Relaxed structures: P42/mnm RuO2(100) on I4/mcm CuAl2(211)

8 cells of RuO2(100) on 3 of CuAl2(211), with [012] along [01-1]; the film is strained by +0.6% and −1.4% in the plane and +0.7% along its normal. The learned potential PET-MAD placed the film on the substrate, for up to three pairs of terminations. DFT then relaxed up to 6 Å on each side of the interface, with the rest of the substrate held and the rest of the film rigid, and the same atoms of each slab alone.

The interface (60 Al, 30 Cu, 96 O and 48 Ru atoms), relaxed in r2SCAN+rVV10:
234
Lattice="-1.3279 7.5546 0 -14.5982 0 0 0 0 38.4" pbc="T T F"
Cu -12.676 7.14 7.093
Cu -7.81 7.14 7.093
Cu -2.944 7.14 7.093
Al -13.817 0.107 7.546
Al -8.95 0.107 7.546
Al -4.085 0.107 7.546
Al -13.785 3.017 7.465
Al -8.919 3.017 7.465
Al -4.053 3.017 7.465
Al -11.629 5.007 7.653
Al -6.763 5.007 7.653
Al -1.897 5.007 7.653
Al -11.376 1.858 7.87
Al -6.51 1.858 7.87
Al -1.644 1.858 7.87
Cu -14.059 5.418 8.096
Cu -9.193 5.418 8.096
Cu -4.327 5.418 8.096
Cu -10.404 3.693 9.365
Cu -5.538 3.693 9.365
Cu -0.672 3.693 9.365
Al -12.885 7.131 9.588
Al -8.019 7.131 9.588
Al -3.153 7.131 9.588
Al -14.054 1.485 9.889
Al -9.188 1.485 9.889
Al -4.322 1.485 9.889
Al -12.857 4.081 10.007
Al -7.991 4.081 10.007
Al -3.125 4.081 10.007
Al -15.372 6.038 10.261
Al -10.506 6.038 10.261
Al -5.64 6.038 10.261
Cu -11.61 1.936 10.493
Cu -6.744 1.936 10.493
Cu -1.878 1.936 10.493
Cu -12.814 0.215 11.678
Cu -7.948 0.215 11.678
Cu -3.082 0.215 11.678
Al -10.39 3.683 11.893
Al -5.523 3.683 11.893
Al -0.657 3.683 11.893
Al -12.903 5.612 12.186
Al -8.037 5.612 12.186
Al -3.171 5.612 12.186
Al -10.396 0.647 12.291
Al -5.53 0.647 12.291
Al -0.664 0.647 12.291
Al -12.915 2.562 12.638
Al -8.015 2.596 12.634
Al -3.154 2.612 12.605
Cu -10.471 5.998 12.776
Cu -5.608 6.043 12.797
Cu -15.374 6.051 12.811
Cu -11.671 4.266 14.031
Cu -1.899 4.362 14.047
Al -7.933 0.246 14.144
Cu -6.8 4.35 14.062
Al -12.903 0.23 14.162
Al -3.038 0.303 14.18
Al -14.061 4.647 14.429
Al -10.385 2.174 14.467
Al -5.531 2.246 14.497
Al -0.696 2.176 14.519
Al -9.243 4.731 14.591
Al -4.35 4.783 14.592
Al -11.782 6.692 14.705
Al -6.872 6.765 14.829
Al -2.102 6.656 15.045
Cu -8.031 2.626 15.243
Cu -3.124 2.699 15.186
Cu -12.91 2.537 15.263
Cu -9.232 0.727 16.223
Cu -4.335 0.981 16.296
Cu -14.124 0.783 16.369
Al -11.667 0.825 16.524
Al -11.623 4.078 16.604
Al -1.674 4.403 16.568
Al -4.532 6.357 16.638
Al -6.815 1.126 16.659
Al -1.896 1.229 16.719
Al -6.924 4.344 16.689
Al -9.304 6.134 16.803
Cu -11.726 6.426 17.126
Cu -6.915 6.724 17.245
Cu -2.159 6.607 17.61
Al -4.063 2.896 17.845
O -10.726 3.169 17.896
O -5.58 3.789 17.87
O -14.838 4.419 17.851
O -13.508 7.301 17.869
Al -9.147 2.414 17.954
O -1.49 2.062 18.228
O -6.881 1.251 18.403
O -4.256 6.319 18.375
O -9.457 5.694 18.489
Al -13.642 5.625 18.607
Ru -12.261 1.842 18.709
Al -14.472 2.799 18.834
Ru -2.131 3.901 18.932
Ru -8.546 0.095 19.022
Ru -3.299 0.752 18.964
Ru -11.223 4.89 19.007
Ru -7.104 3.12 19.111
Ru -5.988 5.472 19.093
O -13.928 1.215 19.6
O -12.981 3.79 19.574
O -8.84 2.074 19.725
O -3.675 2.758 19.661
O -6.132 7.361 19.832
O -11.413 6.676 19.853
O -7.521 4.752 20.049
O -2.352 5.442 19.969
Ru -1.415 7.056 20.018
O -14.161 6.121 20.245
O -1.985 0.333 20.396
O -11.356 1.411 20.436
O -0.76 3.237 20.395
O -6.091 2.272 20.604
O -10.198 4.257 20.595
O -4.828 5.077 20.648
O -8.814 7.103 20.567
Ru -5.977 0.485 21.332
Ru -12.582 7.191 21.301
Ru -0.618 1.5 21.429
Ru -10.012 2.483 21.376
Ru -4.665 3.297 21.417
Ru -13.933 4.335 21.393
Ru -8.702 5.281 21.408
Ru -3.389 6.112 21.455
O -9.824 0.657 22.191
O -4.495 1.502 22.206
O -13.799 2.554 22.244
O -8.537 3.466 22.247
O -12.477 5.375 22.183
O -3.219 4.333 22.277
O -7.197 6.292 22.252
O -1.882 7.227 22.328
O -12.493 0.152 22.707
O -7.163 1.087 22.75
O -1.88 2.014 22.752
O -11.185 2.985 22.767
O -5.847 3.894 22.796
O -15.132 4.881 22.757
O -9.869 5.831 22.778
O -4.556 6.744 22.792
Ru -8.625 0.047 23.626
Ru -3.312 0.975 23.636
Ru -12.597 1.921 23.63
Ru -7.294 2.863 23.621
Ru -1.977 3.811 23.631
Ru -11.297 4.77 23.627
Ru -5.986 5.699 23.637
Ru -15.242 6.643 23.643
O -14.042 0.871 24.506
O -8.733 1.815 24.506
O -3.425 2.759 24.506
O -12.715 3.704 24.506
O -7.406 4.648 24.506
O -2.098 5.592 24.506
O -11.388 6.537 24.506
O -6.08 7.481 24.506
O -2.095 0.401 24.997
O -11.385 1.345 24.997
O -6.077 2.289 24.997
O -0.768 3.234 24.997
O -10.058 4.178 24.997
O -4.75 5.122 24.997
O -14.04 6.067 24.997
O -8.731 7.011 24.997
Ru -5.979 0.504 25.879
Ru -0.671 1.448 25.879
Ru -9.961 2.392 25.879
Ru -4.653 3.337 25.879
Ru -13.943 4.281 25.879
Ru -8.634 5.225 25.879
Ru -3.326 6.17 25.879
Ru -12.616 7.114 25.879
O -9.849 0.612 26.738
O -4.541 1.556 26.738
O -13.831 2.501 26.738
O -8.522 3.445 26.738
O -3.214 4.389 26.738
O -12.504 5.334 26.738
O -7.196 6.278 26.738
O -1.887 7.222 26.738
O -12.501 0.144 27.27
O -7.193 1.088 27.27
O -1.885 2.032 27.27
O -11.174 2.977 27.27
O -5.866 3.921 27.27
O -15.156 4.865 27.27
O -9.848 5.809 27.27
O -4.539 6.754 27.27
Ru -8.639 0.04 28.137
Ru -3.331 0.984 28.137
Ru -12.621 1.928 28.137
Ru -7.312 2.873 28.137
Ru -2.004 3.817 28.137
Ru -11.294 4.761 28.137
Ru -5.986 5.706 28.137
Ru -15.276 6.65 28.137
O -14.066 0.879 28.999
O -8.757 1.823 28.999
O -3.449 2.767 28.999
O -12.739 3.712 28.999
O -7.43 4.656 28.999
O -2.122 5.6 28.999
O -11.412 6.545 28.999
O -6.104 7.489 28.999
O -2.146 0.414 29.555
O -11.436 1.358 29.555
O -6.127 2.302 29.555
O -0.819 3.247 29.555
O -10.109 4.191 29.555
O -4.801 5.135 29.555
O -14.09 6.08 29.555
O -8.782 7.024 29.555
Ru -5.912 0.472 30.396
Ru -0.604 1.417 30.396
Ru -9.894 2.361 30.396
Ru -4.585 3.305 30.396
Ru -13.875 4.25 30.396
Ru -8.567 5.194 30.396
Ru -3.259 6.138 30.396
Ru -12.548 7.082 30.396
O -10.031 0.7 31.307
O -4.723 1.644 31.307
O -14.012 2.588 31.307
O -8.704 3.532 31.307
O -3.396 4.477 31.307
O -12.686 5.421 31.307
O -7.377 6.365 31.307
O -2.069 7.31 31.307

The strained slab of P42/mnm RuO2(100) alone (96 O and 48 Ru atoms), relaxed in r2SCAN+rVV10:
144
Lattice="-1.3279 7.5546 0 -14.5982 0 0 0 0 26.88" pbc="T T F"
O -12.594 0.228 6.877
O -7.286 1.173 6.877
O -1.977 2.117 6.877
O -11.267 3.061 6.877
O -5.959 4.005 6.877
O -15.249 4.95 6.877
O -9.94 5.894 6.877
O -4.632 6.838 6.877
Ru -3.143 0.936 7.809
Ru -12.433 1.881 7.809
Ru -7.125 2.825 7.809
Ru -1.817 3.769 7.809
Ru -11.106 4.714 7.809
Ru -5.798 5.658 7.809
Ru -15.088 6.602 7.809
Ru -9.78 7.547 7.809
O -13.975 0.879 8.653
O -8.666 1.823 8.653
O -3.358 2.768 8.653
O -12.648 3.712 8.653
O -7.34 4.656 8.653
O -2.031 5.601 8.653
O -11.321 6.545 8.653
O -6.013 7.489 8.653
O -2.006 0.392 9.208
O -11.295 1.336 9.208
O -5.987 2.281 9.208
O -0.679 3.225 9.208
O -9.969 4.169 9.208
O -4.66 5.114 9.208
O -13.95 6.058 9.208
O -8.642 7.002 9.208
Ru -5.87 0.497 10.062
Ru -0.561 1.442 10.062
Ru -9.851 2.386 10.062
Ru -4.543 3.33 10.062
Ru -13.833 4.275 10.062
Ru -8.524 5.219 10.062
Ru -3.216 6.163 10.062
Ru -12.506 7.108 10.062
O -9.725 0.599 10.926
O -4.417 1.543 10.926
O -13.707 2.488 10.926
O -8.398 3.432 10.926
O -3.09 4.376 10.926
O -12.38 5.321 10.926
O -7.072 6.265 10.926
O -1.763 7.209 10.926
O -12.376 0.127 11.455
O -7.068 1.072 11.455
O -1.759 2.016 11.455
O -11.049 2.96 11.455
O -5.741 3.905 11.455
O -15.031 4.849 11.455
O -9.722 5.793 11.455
O -4.414 6.737 11.455
Ru -8.504 0.019 12.323
Ru -3.196 0.964 12.323
Ru -12.486 1.908 12.323
Ru -7.177 2.852 12.323
Ru -1.869 3.797 12.323
Ru -11.159 4.741 12.323
Ru -5.851 5.685 12.323
Ru -15.141 6.63 12.323
O -13.927 0.853 13.191
O -8.618 1.797 13.191
O -3.31 2.741 13.191
O -12.6 3.686 13.191
O -7.292 4.63 13.191
O -1.983 5.574 13.191
O -11.273 6.519 13.191
O -5.965 7.463 13.191
O -1.98 0.383 13.683
O -11.27 1.327 13.683
O -5.962 2.271 13.683
O -0.654 3.216 13.683
O -9.943 4.16 13.683
O -4.635 5.104 13.683
O -13.925 6.049 13.683
O -8.617 6.993 13.683
Ru -5.865 0.486 14.564
Ru -0.556 1.43 14.564
Ru -9.846 2.374 14.564
Ru -4.538 3.319 14.564
Ru -13.828 4.263 14.564
Ru -8.52 5.207 14.564
Ru -3.211 6.152 14.564
Ru -12.501 7.096 14.564
O -9.734 0.594 15.424
O -4.426 1.538 15.424
O -13.716 2.483 15.424
O -8.408 3.427 15.424
O -3.099 4.372 15.424
O -12.389 5.316 15.424
O -7.081 6.26 15.424
O -1.772 7.204 15.424
O -12.386 0.126 15.955
O -7.078 1.07 15.955
O -1.77 2.014 15.955
O -11.06 2.959 15.955
O -5.751 3.903 15.955
O -15.041 4.847 15.955
O -9.733 5.792 15.955
O -4.424 6.736 15.955
Ru -8.524 0.022 16.822
Ru -3.216 0.966 16.822
Ru -12.506 1.91 16.822
Ru -7.198 2.855 16.822
Ru -1.889 3.799 16.822
Ru -11.179 4.743 16.822
Ru -5.871 5.688 16.822
Ru -15.161 6.632 16.822
O -13.951 0.861 17.684
O -8.642 1.805 17.684
O -3.334 2.75 17.684
O -12.624 3.694 17.684
O -7.316 4.638 17.684
O -2.007 5.583 17.684
O -11.297 6.527 17.684
O -5.989 7.471 17.684
O -2.031 0.396 18.24
O -11.321 1.34 18.24
O -6.013 2.284 18.24
O -0.704 3.229 18.24
O -9.994 4.173 18.24
O -4.686 5.117 18.24
O -13.976 6.062 18.24
O -8.667 7.006 18.24
Ru -5.797 0.454 19.082
Ru -0.489 1.399 19.082
Ru -9.779 2.343 19.082
Ru -4.471 3.287 19.082
Ru -13.76 4.232 19.082
Ru -8.452 5.176 19.082
Ru -3.144 6.12 19.082
Ru -12.434 7.065 19.082
O -9.916 0.682 19.992
O -4.608 1.626 19.992
O -13.898 2.57 19.992
O -8.589 3.515 19.992
O -3.281 4.459 19.992
O -12.571 5.403 19.992
O -7.262 6.348 19.992
O -1.954 7.292 19.992
